Relaxed surfaces of Sr10As4O17 (P1)

Miller indices refer to the conventional cell with roughly a = 7.0 Å, b = 7.1 Å, c = 11.0 Å, alpha = 90.0°, beta = 89.7°, gamma = 90.1°. A slab's termination, or an adsorbate's site, needn't be the most stable one. Unless it was free, the lattice is the bulk crystal's, which may come from another functional.

A (110) slab (12 As, 51 O and 30 Sr atoms), relaxed in r2SCAN with the first 33 atoms held:
93
Lattice="9.9301 0 0 -0.0664 11.04 0 0 0 29.6242" pbc="T T F"
Sr 8.777 8.318 12.02
O 6.16 3.751 12.652
As 1.52 2.764 13.517
O 3.286 2.785 13.606
O 6.558 6.68 13.745
O 0.422 7.262 13.722
O 7.215 9.467 13.741
O 1.214 9.993 13.683
Sr 9.076 0.327 13.8
Sr 8.712 5.32 13.763
O 6.121 1.197 13.901
As 6.624 2.827 13.984
O 8.322 2.765 14.008
Sr 3.6 0.439 14.102
O 1.222 4.423 14.065
Sr 4.142 5.017 14.109
As 1.781 8.339 14.051
As 5.913 8.296 14.079
O 1.215 1.689 14.9
O 6.069 3.698 15.309
O 6.063 8.281 15.83
O 1.64 8.411 15.803
Sr 6.494 10.676 16.134
Sr 1.227 5.943 16.198
Sr 9.297 2.825 16.294
O 3.811 5.938 16.314
O 8.802 5.281 16.407
O 3.933 10.783 16.371
O 8.841 0.351 16.48
Sr 6.48 5.915 16.58
Sr 1.234 10.739 16.561
Sr 3.846 8.336 16.972
O 1.229 3.77 17.604
O 1.061 3.652 7.712
As 6.304 2.867 8.61
O 3.338 2.423 8.805
O 8.03 3.04 8.82
Sr 3.69 5.528 8.83
Sr 4.154 0.059 8.867
O 5.292 7.304 8.877
O 6.288 10 8.928
As 1.676 2.744 8.962
O 2.386 9.409 8.996
Sr 9.38 4.987 9.141
O 1.558 6.635 9.067
As 1.056 8.316 9.184
As 6.663 8.304 9.166
Sr 8.471 0.674 9.262
O 0.926 1.256 9.285
O 5.672 4.242 9.496
O 6.058 1.575 9.85
O 1.572 3.784 10.33
O 6.606 8.334 10.945
O 0.996 8.365 10.96
Sr 1.481 10.743 11.145
Sr 4.202 2.883 11.186
Sr 6.198 5.883 11.228
O 8.827 5.858 11.41
O 8.778 10.856 11.488
O 3.844 0.335 11.602
Sr 1.53 5.97 11.616
Sr 6.163 10.719 11.56
O 3.844 5.4 11.683
Sr 4.039 0.417 18.648
Sr 3.835 5.289 18.582
As 6.513 2.834 18.747
O 8.271 2.757 18.661
O 1.252 1.198 18.834
O 5.457 7.402 18.782
O 2.226 9.474 18.789
Sr 8.693 0.396 18.932
As 1.704 2.841 18.927
O 6.347 4.597 18.914
Sr 9.094 5.048 18.941
O 1.676 6.655 18.863
O 6.16 10.217 18.87
O 3.405 2.825 18.98
As 0.994 8.267 19.181
As 6.741 8.532 19.174
O 1.178 3.585 20.349
O 6.227 2.238 20.395
Sr 6.194 6.013 20.984
O 8.735 6.14 21.027
O 1.219 8.291 20.974
O 6.51 8.513 20.958
O 8.922 10.62 21.136
Sr 1.532 10.742 21.072
O 3.848 0.487 21.223
O 3.902 5.218 21.169
Sr 1.604 5.874 21.316
Sr 6.163 10.944 21.349
Sr 4.059 2.857 21.365
Sr 8.822 8.358 21.81

A (010) slab (8 As, 34 O and 20 Sr atoms), relaxed in r2SCAN with the first 24 atoms held:
62
Lattice="6.9885 0 0 -0.0759 11.0399 0 0 0 29.3346" pbc="T T F"
As 5.553 2.807 12.726
O 5.261 9.904 12.718
O 1.625 5.173 12.804
O 4.856 4.422 12.94
O 1.592 0.328 12.951
As 4.969 8.275 13.14
Sr 2.073 2.778 13.303
O 4.397 1.635 13.415
O 6.302 7.411 13.685
O 6.688 2.83 14.067
O 3.788 8.34 14.36
Sr 3.346 5.784 14.474
Sr 6.605 0.437 14.598
Sr 3.102 10.777 14.736
Sr 6.919 5.201 14.882
O 2.164 3.843 15.616
O 1.585 1.113 16.161
As 1.233 8.342 16.229
O 5.156 5.836 16.403
O 1.836 6.685 16.413
O 5.168 10.766 16.461
Sr 4.72 8.292 16.664
As 1.442 2.77 16.815
O 2.426 9.423 16.984
Sr 3.311 0.042 8.035
O 2.008 2.786 8.09
Sr 0.294 4.752 8.288
O 2.637 8.736 8.332
As 1.222 7.751 8.597
O 1.869 6.28 9.39
Sr 4.818 8.076 9.386
O 5.641 5.704 9.537
O 4.836 10.538 9.562
O 1.764 0.59 9.661
As 1.543 2.353 9.713
O 0.391 8.443 9.989
O 2.923 2.711 10.739
Sr 3.599 5.099 10.867
Sr -0.035 10.61 10.988
Sr 3.573 0.341 11.448
Sr 0.092 6.337 11.511
O 4.418 7.47 11.742
O 0.02 8.314 17.472
O 2.767 2.718 17.941
Sr 3.434 5.099 17.886
Sr 0.12 10.69 18.014
Sr 3.525 0.384 18.492
Sr 6.872 6.142 18.629
O 4.5 7.235 19.195
O 1.778 5.23 19.568
O 5.26 9.917 19.599
O 1.259 0.669 19.83
O 4.607 1.86 20.15
As 5.254 8.345 20.305
Sr 1.99 2.939 20.398
As 5.334 3.478 20.407
O 6.828 7.809 20.525
Sr 6.383 0.554 21.246
Sr 2.881 6.391 21.216
O 4.055 4.233 21.339
O 6.642 2.961 21.459
O 4.298 8.365 21.676

A (1-10) slab (12 As, 51 O and 30 Sr atoms), relaxed in r2SCAN with the first 38 atoms held:
93
Lattice="9.9045 0 0 0.0405 11.0401 0 0 0 29.7653" pbc="T T F"
O 9.624 1.658 11.914
O 2.431 3.729 11.906
O 3.67 1.17 11.969
O 5.088 3.666 12.016
O 5.625 8.248 11.998
As 3.874 8.269 12.136
O 8.461 7.24 12.665
Sr 1.105 2.8 13.765
Sr 3.879 5.001 13.927
Sr 8.504 0.313 13.983
O 6.161 10.76 14.117
O 1.279 0.328 14.237
O 1.224 5.259 14.246
Sr 6.752 8.312 14.222
Sr 8.484 5.308 14.317
O 6.085 5.916 14.267
Sr 3.851 0.426 14.496
O 8.717 2.754 14.724
O 3.362 2.776 14.792
O 8.467 9.464 15.789
As 3.817 8.338 16.267
As 8.681 2.827 16.422
O 5.569 8.404 16.42
O 8.455 6.68 16.463
Sr 0.955 10.668 16.519
As 3.26 2.766 16.558
Sr 1.383 5.906 16.565
O 3.813 4.425 16.849
Sr 5.951 5.937 16.85
O 3.451 9.997 16.821
Sr 6.333 10.731 16.817
O 8.588 1.2 16.933
O 4.637 1.688 16.879
O 7.349 3.759 16.871
O 0.101 3.696 16.981
O 0.638 8.278 16.963
As 8.792 8.299 17.1
O 3.475 7.27 17.63
O 3.329 8.174 8.184
Sr 3.742 10.393 8.753
Sr 1.148 8.278 8.872
Sr 3.696 6.043 9.044
Sr 6.045 2.779 9.057
Sr 8.858 5.016 9.236
O 6.227 0.378 9.323
O 6.387 5.161 9.296
O 1.15 10.639 9.254
O 1.109 5.946 9.366
Sr 8.748 0.277 9.545
O 8.459 2.691 9.704
O 3.776 2.772 9.707
O 3.59 9.521 10.958
As 8.807 8.315 11.316
As 3.745 2.808 11.392
O 0.644 8.382 11.417
As 8.288 2.719 11.501
O 3.625 6.633 11.468
Sr 6.288 5.863 11.608
Sr 5.858 10.702 11.57
Sr 1.499 10.738 11.705
O 8.82 4.386 11.801
Sr 1.177 5.938 11.833
O 8.393 9.96 11.857
Sr 5.954 2.86 18.804
Sr 3.536 0.405 18.893
Sr 8.773 5.002 18.901
O 6.13 0.339 19.211
Sr 3.522 5.316 19.18
O 6.145 5.356 19.2
Sr 1.872 8.314 19.24
O 1.2 10.749 19.197
O 1.103 5.941 19.276
Sr 8.797 0.625 19.42
O 3.556 2.833 19.642
O 8.091 2.853 19.867
O 3.525 9.511 20.863
O 3.469 6.78 21.131
As 8.7 8.401 21.247
O 8.332 10.036 21.342
As 3.772 2.824 21.355
Sr 5.792 10.642 21.395
O 9.886 1.916 21.484
O 8.831 4.732 21.534
Sr 6.21 5.727 21.473
O 0.455 8.325 21.545
Sr 1.442 0.012 21.617
As 8.469 2.946 21.615
O 5.332 3.421 21.564
O 3.669 1.161 21.725
Sr 1.185 5.639 21.67
O 5.629 8.188 21.977
O 2.634 3.8 22.074
As 3.868 8.214 22.069
